Relaxed structures from a DFT study of the N vacancy at the threading screw (c-type) dislocation in GaN (P63mc)

They can include metastable forms and reference structures, such as a clean host or a free molecule. Learned potentials proposed many of the starting structures, and made any amorphous part.

The defect in the dipole's cell (Ga336N335, charge -3), relaxed in r2SCAN:
671
Lattice="17.5781 -19.2567 2.5678 20.6375 19.2567 -2.5087 0 0 10.3674" pbc="T T T"
N 15.391 13.297 -1.378
N 16.967 10.536 -1.329
N 23.313 10.556 -1.31
N 24.9 13.32 -1.299
N 20.14 10.55 -1.24
N 18.555 13.309 -1.185
N 21.729 13.317 -1.163
N 20.138 16.076 -0.951
N 23.305 16.085 -0.995
Ga 13.747 8.715 -0.902
Ga 26.524 8.709 -0.912
Ga 15.348 11.461 -0.785
Ga 24.933 5.964 -0.688
Ga 16.941 8.708 -0.673
Ga 23.335 8.714 -0.674
Ga 24.929 11.463 -0.742
Ga 15.339 5.959 -0.646
Ga 20.137 8.714 -0.595
Ga 18.538 11.46 -0.613
Ga 21.735 11.462 -0.599
Ga 16.94 14.212 -0.566
Ga 18.539 5.965 -0.5
Ga 21.735 5.97 -0.51
Ga 20.133 14.209 -0.46
Ga 23.327 14.213 -0.514
N 4.262 3.243 -0.256
Ga 16.945 3.218 -0.315
Ga 20.139 3.223 -0.269
Ga 23.332 3.23 -0.342
Ga 18.534 16.958 -0.247
Ga 21.715 16.961 -0.23
N 32.891 3.201 -0.057
Ga 12.193 0.466 0.028
Ga 15.373 0.471 0.002
Ga 18.554 0.472 0.016
Ga 21.728 0.478 0.028
Ga 24.883 0.495 0.012
N 7.499 3.235 0.058
N 9.265 0.387 0.235
Ga 2.646 2.287 0.224
Ga 16.999 -2.283 0.331
Ga 34.495 2.262 0.348
Ga 23.383 -2.252 0.416
Ga 5.835 2.287 0.35
N 29.833 3.336 0.361
N 31.26 6.013 0.405
N 28.275 -3.133 0.541
Ga 13.819 -2.284 0.484
N 9.051 5.959 0.511
Ga 31.268 2.218 0.566
Ga 26.605 -2.147 0.675
N 10.617 8.714 0.712
N 29.65 8.727 0.696
N 29.792 -5.936 0.836
Ga 24.987 -4.981 0.816
N 8.949 -3.152 0.771
N 10.735 3.224 0.814
Ga 32.858 4.996 0.776
N 7.431 -5.932 0.907
Ga 12.239 -5.029 0.901
Ga 10.632 -2.248 0.936
Ga 9.051 2.389 0.874
Ga 7.395 5.038 0.876
N 28.056 5.937 0.873
N 12.217 5.956 0.984
N 26.484 8.721 1.044
Ga 10.647 -7.781 1.121
Ga 26.568 -7.755 1.104
N 13.788 8.708 1.054
Ga 28.155 -4.949 1.228
N 31.438 -3.183 1.167
Ga 29.726 4.973 1.204
Ga 8.985 7.79 1.162
N 15.391 11.444 1.168
N 24.901 11.489 1.214
N 5.82 -3.172 1.31
N 15.363 5.93 1.311
N 24.896 5.949 1.266
N 16.96 8.693 1.281
N 23.312 8.717 1.281
N 18.553 11.467 1.341
Ga 9.061 -4.994 1.352
N 13.789 3.146 1.45
N 26.394 3.135 1.383
Ga 10.58 5.034 1.399
N 21.715 5.952 1.444
N 20.134 8.709 1.359
N 21.727 11.477 1.355
N 16.978 14.228 1.389
N 23.314 14.247 1.441
Ga 7.477 -7.785 1.479
Ga 29.737 -7.763 1.469
N 34.553 -3.179 1.521
N 18.54 5.94 1.454
Ga 28.113 7.757 1.498
N 20.143 14.234 1.494
Ga 29.829 -2.157 1.599
N 16.95 3.174 1.641
N 23.251 3.19 1.611
Ga 12.16 7.8 1.55
Ga 31.34 -5.022 1.708
N 7.167 -0.378 1.659
N 20.113 3.185 1.686
Ga 26.524 10.543 1.698
Ga 13.75 10.554 1.662
N 18.554 16.993 1.707
N 21.722 16.998 1.725
Ga 5.878 -5.042 1.776
N 1.056 -0.415 1.845
N 4.18 -0.396 1.801
N 33.029 -0.381 1.83
Ga 26.526 4.974 1.793
Ga 24.934 7.786 1.83
Ga 7.399 -2.26 1.884
N 36.134 -0.417 1.905
Ga 13.745 5.037 1.88
Ga 15.341 7.794 1.851
Ga 16.948 10.534 1.902
Ga 23.336 10.548 1.92
Ga 15.364 13.268 1.855
Ga 24.931 13.305 1.929
N 29.914 -0.314 2.04
N 12.238 0.294 1.985
N 15.389 0.4 1.957
N 18.541 0.422 1.971
N 21.68 0.421 1.982
N 24.766 0.386 1.953
Ga 27.714 1.516 1.988
Ga 18.542 7.795 2.004
Ga 21.738 7.801 1.999
Ga 20.139 10.547 1.99
Ga 18.54 13.293 2.045
Ga 32.932 -2.276 2.148
Ga 12.221 2.225 2.063
Ga 16.942 5.049 2.107
Ga 23.334 5.052 2.075
Ga 21.735 13.297 2.067
N 18.636 -16.02 2.237
Ga 4.256 -2.286 2.183
N 2.636 2.35 2.18
Ga 20.139 5.053 2.167
Ga 23.326 16.051 2.232
N 15.444 -16.024 2.275
N 16.996 -2.337 2.286
N 20.175 -2.334 2.277
Ga 8.805 0.343 2.307
Ga 15.367 2.293 2.328
Ga 24.854 2.285 2.264
N 34.487 2.348 2.311
N 5.813 2.379 2.3
Ga 20.128 16.042 2.277
N 13.824 -2.36 2.437
N 23.361 -2.346 2.375
Ga 18.541 2.303 2.407
Ga 21.712 2.303 2.402
N 17.016 -13.286 2.484
N 20.221 -13.283 2.505
N 18.598 -5.076 2.493
N 13.806 -13.289 2.614
N 18.611 -10.549 2.601
N 17.006 -7.815 2.627
N 20.205 -7.812 2.624
N 15.41 -5.08 2.584
N 21.789 -5.077 2.553
Ga 2.618 0.461 2.583
Ga 5.725 0.472 2.581
Ga 31.483 0.516 2.641
N 31.269 2.411 2.563
N 23.429 -13.285 2.694
N 15.407 -10.552 2.666
N 21.814 -10.547 2.689
N 26.585 -2.389 2.652
Ga 16.978 -0.453 2.71
Ga 20.13 -0.45 2.717
Ga 34.548 0.45 2.668
Ga 37.689 0.454 2.655
N 32.86 5.087 2.737
Ga 17.037 -16.974 2.784
N 13.813 -7.811 2.781
N 23.403 -7.808 2.772
N 24.982 -5.073 2.769
Ga 13.831 -0.459 2.76
Ga 23.271 -0.447 2.756
Ga 26.456 -0.443 2.836
N 8.962 2.269 2.827
N 7.425 5.064 2.83
N 12.212 -10.521 2.876
N 25.014 -10.547 2.929
N 12.226 -5.093 2.854
N 10.674 -2.423 2.896
Ga 18.612 -14.221 3.047
Ga 18.596 -3.206 2.989
Ga 21.772 -3.202 3.038
Ga 4.21 3.214 2.972
Ga 15.42 -14.23 3.094
Ga 21.798 -14.218 3.144
N 10.605 -7.774 3.079
N 26.594 -7.8 3.06
Ga 15.432 -3.212 3.071
Ga 10.712 -0.537 3.111
N 9.03 7.775 3.12
Ga 17.015 -11.475 3.223
Ga 20.201 -11.466 3.238
Ga 17.018 -5.965 3.206
Ga 20.195 -5.957 3.195
N 28.178 -5.073 3.182
Ga 24.962 -3.184 3.231
Ga 32.877 3.202 3.162
N 29.632 5 3.178
Ga 15.425 -8.726 3.33
Ga 18.608 -8.716 3.257
Ga 21.791 -8.708 3.333
Ga 23.375 -5.948 3.335
N 9.007 -4.996 3.314
Ga 7.38 3.183 3.271
Ga 13.823 -11.481 3.355
Ga 23.384 -11.463 3.409
N 7.429 -7.76 3.437
N 29.781 -7.788 3.426
Ga 13.848 -5.977 3.378
Ga 12.295 -3.245 3.363
N 10.626 4.98 3.361
Ga 12.239 -8.708 3.549
N 29.866 -2.566 3.519
N 12.201 7.763 3.509
N 28.066 7.775 3.457
Ga 10.656 -11.468 3.633
Ga 24.97 -8.705 3.556
Ga 26.541 -5.945 3.636
Ga 31.275 5.915 3.618
N 13.786 10.541 3.62
Ga 10.65 -5.945 3.715
N 31.418 -5.091 3.656
N 5.845 -4.986 3.735
Ga 29.611 3.121 3.679
N 26.456 5.009 3.747
Ga 8.979 5.936 3.735
N 26.488 10.55 3.654
Ga 28.128 -3.223 3.751
N 7.43 -2.176 3.844
N 27.968 2.144 3.794
N 13.79 4.994 3.838
N 15.371 7.773 3.807
N 24.894 7.787 3.787
N 15.376 13.31 3.808
Ga 9.057 -8.715 3.875
Ga 28.146 -8.697 3.889
Ga 10.571 8.716 3.939
Ga 29.697 8.694 3.92
N 16.963 10.541 3.856
N 20.138 10.552 3.944
N 23.314 10.554 3.874
N 24.899 13.318 3.885
Ga 9.077 -3.174 3.976
Ga 29.733 -0.68 3.964
N 12.239 2.18 4.01
Ga 10.566 3.148 4.009
N 23.298 5.029 4.032
N 18.548 7.784 3.957
N 21.722 7.792 3.953
N 18.548 13.314 3.999
N 21.726 13.318 4.021
Ga 7.476 -5.945 4.134
Ga 29.735 -5.941 4.055
N 32.973 -2.26 4.101
N 4.261 -2.237 4.139
N 16.958 5.018 4.062
N 20.13 5.029 4.121
Ga 28.11 5.925 4.088
N 24.841 2.243 4.226
Ga 12.152 5.945 4.211
N 20.125 16.08 4.233
N 23.3 16.086 4.189
N 15.372 2.251 4.282
Ga 13.747 8.715 4.282
Ga 26.528 8.699 4.27
Ga 31.361 -3.287 4.414
N 18.541 2.267 4.362
N 21.704 2.27 4.359
Ga 15.343 11.468 4.398
Ga 24.93 11.46 4.441
Ga 5.898 -3.185 4.535
N 2.66 0.501 4.536
N 5.857 0.535 4.513
Ga 26.507 3.19 4.499
Ga 15.34 5.96 4.538
Ga 24.934 5.956 4.491
Ga 16.939 8.711 4.511
Ga 23.337 8.711 4.509
N 31.338 0.466 4.642
N 34.525 0.486 4.622
N 37.696 0.492 4.609
Ga 20.138 8.715 4.589
Ga 18.536 11.463 4.571
Ga 21.735 11.462 4.585
Ga 16.932 14.219 4.616
N 17.034 -16.916 4.742
Ga 34.51 -3.214 4.742
N 13.765 -0.509 4.716
N 16.956 -0.491 4.665
N 20.125 -0.488 4.672
N 23.27 -0.495 4.713
Ga 13.737 3.208 4.673
Ga 18.539 5.967 4.683
Ga 21.738 5.968 4.671
Ga 20.129 14.211 4.723
Ga 23.325 14.213 4.67
N 26.335 -0.559 4.828
Ga 23.325 3.225 4.842
N 18.58 -3.231 4.944
Ga 7.51 -0.407 4.899
Ga 27.995 0.388 4.922
N 4.259 3.244 4.929
Ga 16.944 3.219 4.869
Ga 20.135 3.224 4.916
Ga 18.517 16.958 4.937
N 18.615 -14.172 5.002
N 15.381 -3.234 5.027
N 21.777 -3.233 4.994
Ga 4.266 -0.453 5.035
Ga 21.708 16.96 4.953
N 15.419 -14.173 5.051
N 21.808 -14.164 5.098
N 20.199 -5.968 5.15
Ga 1.067 -0.463 5.075
Ga 32.891 -0.474 5.075
Ga 36.098 -0.471 5.137
N 10.464 -0.408 5.09
N 32.839 3.23 5.122
N 17.01 -11.44 5.177
N 20.211 -11.437 5.192
N 18.606 -8.704 5.21
N 16.997 -5.97 5.16
N 24.981 -3.242 5.194
Ga 12.192 0.466 5.213
Ga 15.371 0.471 5.187
Ga 18.549 0.473 5.203
Ga 21.712 0.48 5.217
Ga 24.851 0.495 5.221
N 7.498 3.236 5.243
N 13.808 -11.439 5.31
N 15.403 -8.705 5.284
N 21.809 -8.706 5.288
N 13.791 -5.965 5.334
N 23.402 -5.971 5.293
N 12.161 -3.21 5.326
N 23.412 -11.445 5.364
N 9.263 0.388 5.42
Ga 2.641 2.289 5.408
Ga 15.432 -16.054 5.506
Ga 18.614 -16.048 5.467
N 12.198 -8.703 5.505
N 25.012 -8.713 5.514
Ga 16.995 -2.284 5.516
Ga 20.178 -2.28 5.507
Ga 5.833 2.288 5.534
Ga 34.462 2.27 5.526
N 10.607 -11.465 5.591
N 26.608 -5.953 5.599
Ga 23.363 -2.269 5.596
N 31.237 5.974 5.576
Ga 17.014 -13.302 5.714
Ga 20.197 -13.294 5.735
N 10.588 -5.941 5.674
Ga 18.601 -5.036 5.724
N 28.214 -3.163 5.724
Ga 13.817 -2.285 5.669
Ga 31.249 2.233 5.722
N 29.576 3.215 5.697
N 9.052 5.961 5.695
Ga 13.826 -13.307 5.838
Ga 18.606 -10.545 5.832
N 9.017 -8.708 5.832
N 28.195 -8.717 5.848
Ga 15.419 -5.041 5.815
Ga 21.787 -5.029 5.784
Ga 23.379 -13.296 5.921
Ga 15.419 -10.552 5.895
Ga 21.792 -10.54 5.919
Ga 17.013 -7.795 5.858
Ga 20.199 -7.787 5.855
Ga 26.522 -2.238 5.877
N 10.618 8.719 5.896
N 29.649 8.725 5.878
Ga 13.827 -7.799 6.013
Ga 23.384 -7.782 6.003
N 29.783 -5.939 6.016
Ga 24.965 -5.014 6.005
N 8.947 -3.153 5.955
N 10.736 3.224 5.999
Ga 32.864 5.009 5.976
N 28.04 5.964 6.041
Ga 12.231 -10.559 6.103
N 7.429 -5.935 6.091
Ga 12.237 -5.031 6.085
Ga 10.63 -2.249 6.12
Ga 9.051 2.39 6.058
Ga 7.396 5.039 6.06
Ga 24.978 -10.543 6.157
N 12.218 5.957 6.168
N 13.789 8.71 6.238
N 26.481 8.725 6.226
Ga 10.644 -7.785 6.304
Ga 26.565 -7.766 6.289
Ga 8.986 7.793 6.346
Ga 28.142 -4.971 6.409
N 31.368 -3.151 6.355
Ga 29.706 5.013 6.378
N 24.894 5.949 6.446
N 15.389 11.452 6.351
N 24.9 11.489 6.396
Ga 9.06 -4.996 6.536
N 5.817 -3.173 6.494
N 26.467 3.168 6.453
N 15.365 5.93 6.495
N 16.96 8.694 6.465
N 20.136 8.706 6.543
N 23.312 8.715 6.463
N 18.555 11.465 6.524
N 21.728 11.475 6.538
N 13.793 3.145 6.634
Ga 10.58 5.035 6.583
N 18.544 5.937 6.638
N 21.722 5.946 6.626
N 16.983 14.227 6.57
N 23.315 14.246 6.624
Ga 7.476 -7.789 6.662
Ga 29.735 -7.766 6.651
N 34.524 -3.168 6.7
Ga 29.719 -2.161 6.748
Ga 12.16 7.802 6.734
Ga 28.111 7.773 6.688
N 20.146 14.232 6.677
N 7.165 -0.378 6.844
N 16.961 3.172 6.826
N 23.321 3.179 6.799
Ga 13.751 10.556 6.847
Ga 31.318 -5.01 6.887
N 28.247 0.364 6.895
Ga 28.134 2.316 6.928
N 20.14 3.181 6.872
Ga 26.523 10.546 6.882
N 18.567 16.99 6.89
N 21.728 16.997 6.908
Ga 5.878 -5.043 6.96
N 1.04 -0.414 7.029
N 4.174 -0.396 6.985
N 32.897 -0.375 7.041
Ga 26.529 5.023 6.963
Ga 15.342 7.794 7.035
Ga 24.933 7.791 7.016
Ga 15.363 13.278 7.037
Ga 7.397 -2.26 7.068
N 36.089 -0.415 7.091
N 15.4 0.399 7.142
Ga 13.747 5.037 7.064
Ga 16.946 10.537 7.085
Ga 23.336 10.547 7.103
Ga 24.931 13.305 7.112
N 12.243 0.294 7.169
N 18.569 0.421 7.157
N 21.75 0.425 7.17
N 24.961 0.418 7.183
Ga 12.226 2.225 7.248
Ga 18.542 7.794 7.187
Ga 21.739 7.798 7.183
Ga 20.14 10.545 7.173
Ga 18.542 13.29 7.228
Ga 21.737 13.295 7.25
Ga 32.898 -2.28 7.337
N 29.533 -0.264 7.261
Ga 16.945 5.048 7.292
Ga 23.34 5.05 7.264
N 18.628 -16.02 7.422
Ga 4.253 -2.286 7.367
N 2.632 2.35 7.363
Ga 20.144 5.051 7.352
Ga 23.329 16.049 7.415
N 15.423 -16.023 7.462
N 17.004 -2.336 7.47
N 20.193 -2.327 7.462
Ga 8.805 0.343 7.491
Ga 15.374 2.293 7.513
Ga 24.958 2.319 7.476
N 34.468 2.348 7.483
N 5.811 2.379 7.483
Ga 20.136 16.039 7.461
N 13.828 -2.361 7.62
N 23.399 -2.324 7.553
Ga 18.558 2.303 7.592
Ga 21.752 2.308 7.588
N 17.013 -13.286 7.668
N 20.22 -13.28 7.689
N 18.605 -5.071 7.677
N 21.803 -5.061 7.739
N 31.259 2.437 7.704
N 13.801 -13.287 7.797
N 15.407 -10.551 7.849
N 18.612 -10.547 7.785
N 17.008 -7.813 7.811
N 20.209 -7.805 7.809
N 15.412 -5.08 7.768
N 26.641 -2.318 7.849
Ga 34.489 0.449 7.844
Ga 2.609 0.46 7.766
Ga 5.722 0.472 7.764
Ga 37.665 0.453 7.837
Ga 31.347 0.554 7.825
N 23.429 -13.282 7.878
N 21.817 -10.541 7.874
Ga 13.838 -0.459 7.944
Ga 16.995 -0.451 7.894
Ga 20.173 -0.443 7.901
Ga 23.37 -0.426 7.933
N 32.854 5.088 7.932
Ga 17.025 -16.973 7.968
N 13.811 -7.816 7.965
N 23.411 -7.793 7.959
N 12.227 -5.093 8.037
N 25.005 -5.036 7.962
Ga 26.626 -0.383 8.004
N 8.961 2.269 8.011
N 7.424 5.065 8.014
N 12.203 -10.536 8.059
N 25.017 -10.539 8.114
N 10.675 -2.423 8.08
Ga 18.611 -14.22 8.232
N 26.602 -7.781 8.246
Ga 18.609 -3.2 8.173
Ga 21.801 -3.182 8.222
Ga 4.208 3.214 8.155
Ga 15.417 -14.228 8.28
Ga 21.798 -14.216 8.328
N 10.605 -7.776 8.262
Ga 15.437 -3.211 8.254
Ga 10.714 -0.537 8.293
N 29.639 5.119 8.313
N 9.031 7.777 8.304
Ga 17.015 -11.473 8.407
Ga 20.203 -11.462 8.422
Ga 18.612 -8.712 8.441
Ga 17.022 -5.963 8.389
Ga 20.205 -5.948 8.379
N 28.205 -5.035 8.37
Ga 25.007 -3.139 8.426
Ga 32.878 3.195 8.36
Ga 13.824 -11.479 8.54
Ga 15.427 -8.725 8.514
Ga 21.797 -8.699 8.518
Ga 23.392 -5.928 8.521
N 9.008 -4.997 8.497
Ga 12.297 -3.245 8.546
Ga 7.379 3.183 8.454
N 10.625 4.98 8.545
Ga 23.387 -11.458 8.594
N 7.43 -7.761 8.62
N 29.784 -7.78 8.609
Ga 13.849 -5.979 8.561
N 28.062 7.796 8.646
Ga 12.235 -8.715 8.731
Ga 24.977 -8.694 8.741
N 29.928 -2.415 8.718
N 12.201 7.764 8.693
Ga 10.646 -11.481 8.814
Ga 26.562 -5.923 8.824
N 31.414 -5.065 8.836
N 27.982 2.369 8.849
Ga 31.283 5.956 8.822
N 13.787 10.54 8.803
N 26.486 10.558 8.838
Ga 10.651 -5.946 8.898
N 5.846 -4.987 8.918
Ga 28.198 -3.188 8.949
Ga 29.704 3.273 8.896
N 26.451 5.03 8.924
Ga 8.979 5.938 8.919
N 7.431 -2.177 9.027
N 13.79 4.994 9.022
N 15.371 7.772 8.991
N 24.891 7.796 8.97
Ga 9.059 -8.715 9.059
Ga 28.149 -8.692 9.074
N 18.548 7.782 9.14
N 21.72 7.793 9.136
Ga 10.571 8.719 9.123
Ga 29.7 8.703 9.106
Ga 29.745 -5.937 9.247
Ga 9.079 -3.175 9.159
N 12.238 2.181 9.193
Ga 10.566 3.148 9.192
N 16.957 5.018 9.246
N 23.295 5.036 9.216
Ga 7.477 -5.945 9.318
N 33.008 -2.262 9.281
N 4.263 -2.238 9.322
N 20.13 5.028 9.305
Ga 28.109 5.945 9.281
Ga 29.693 -0.605 9.388
N 24.875 2.283 9.419
Ga 12.151 5.946 9.395
N 15.372 2.251 9.466
N 18.543 2.267 9.545
N 21.711 2.272 9.538
Ga 31.387 -3.263 9.603
Ga 5.9 -3.186 9.718
N 2.664 0.5 9.718
N 5.859 0.534 9.696
N 16.959 -0.491 9.847
N 31.366 0.437 9.773
N 34.548 0.49 9.788
N 37.706 0.492 9.788
Ga 26.547 3.227 9.801
N 17.025 -16.917 9.923
Ga 34.529 -3.221 9.932
N 13.767 -0.509 9.899
N 20.134 -0.485 9.851
N 23.288 -0.489 9.871
N 26.469 -0.419 9.948
Ga 13.737 3.208 9.856
N 18.587 -3.228 10.127
Ga 7.511 -0.408 10.082
N 15.416 -14.177 10.235
N 18.614 -14.173 10.186
N 15.384 -3.233 10.21
N 21.794 -3.222 10.178
Ga 4.269 -0.454 10.218
Ga 32.928 -0.482 10.242
Ga 28.082 0.809 10.187
N 21.808 -14.164 10.282
N 17 -5.968 10.343
N 20.206 -5.963 10.332
Ga 1.074 -0.465 10.257
Ga 36.11 -0.473 10.316
N 10.465 -0.408 10.272
N 17.011 -11.441 10.36
N 20.213 -11.435 10.376
N 18.609 -8.703 10.394
N 25.032 -3.182 10.383
N 13.81 -11.438 10.494
N 23.413 -11.442 10.548
N 15.405 -8.704 10.468
N 21.816 -8.698 10.472
N 13.794 -5.961 10.516
N 23.42 -5.95 10.476
N 12.163 -3.209 10.509
Ga 18.609 -16.05 10.65
Ga 15.423 -16.061 10.687
N 12.203 -8.693 10.686
N 25.017 -8.705 10.697
Ga 20.187 -2.277 10.688
N 10.618 -11.437 10.767
N 26.623 -5.936 10.781
Ga 17.012 -13.304 10.898
Ga 20.197 -13.294 10.918
N 10.589 -5.938 10.857
Ga 18.605 -5.034 10.906
Ga 13.827 -13.306 11.027
Ga 18.607 -10.545 11.015
N 9.019 -8.7 11.015
N 28.196 -8.713 11.031
Ga 17.015 -7.793 11.041
Ga 20.202 -7.784 11.038
Ga 15.421 -5.039 10.997
Ga 21.795 -5.022 10.966
Ga 23.379 -13.295 11.104
Ga 15.422 -10.552 11.079
Ga 21.794 -10.536 11.102
Ga 13.831 -7.793 11.196
Ga 23.392 -7.769 11.185
Ga 12.239 -10.545 11.288
Ga 24.979 -10.538 11.34
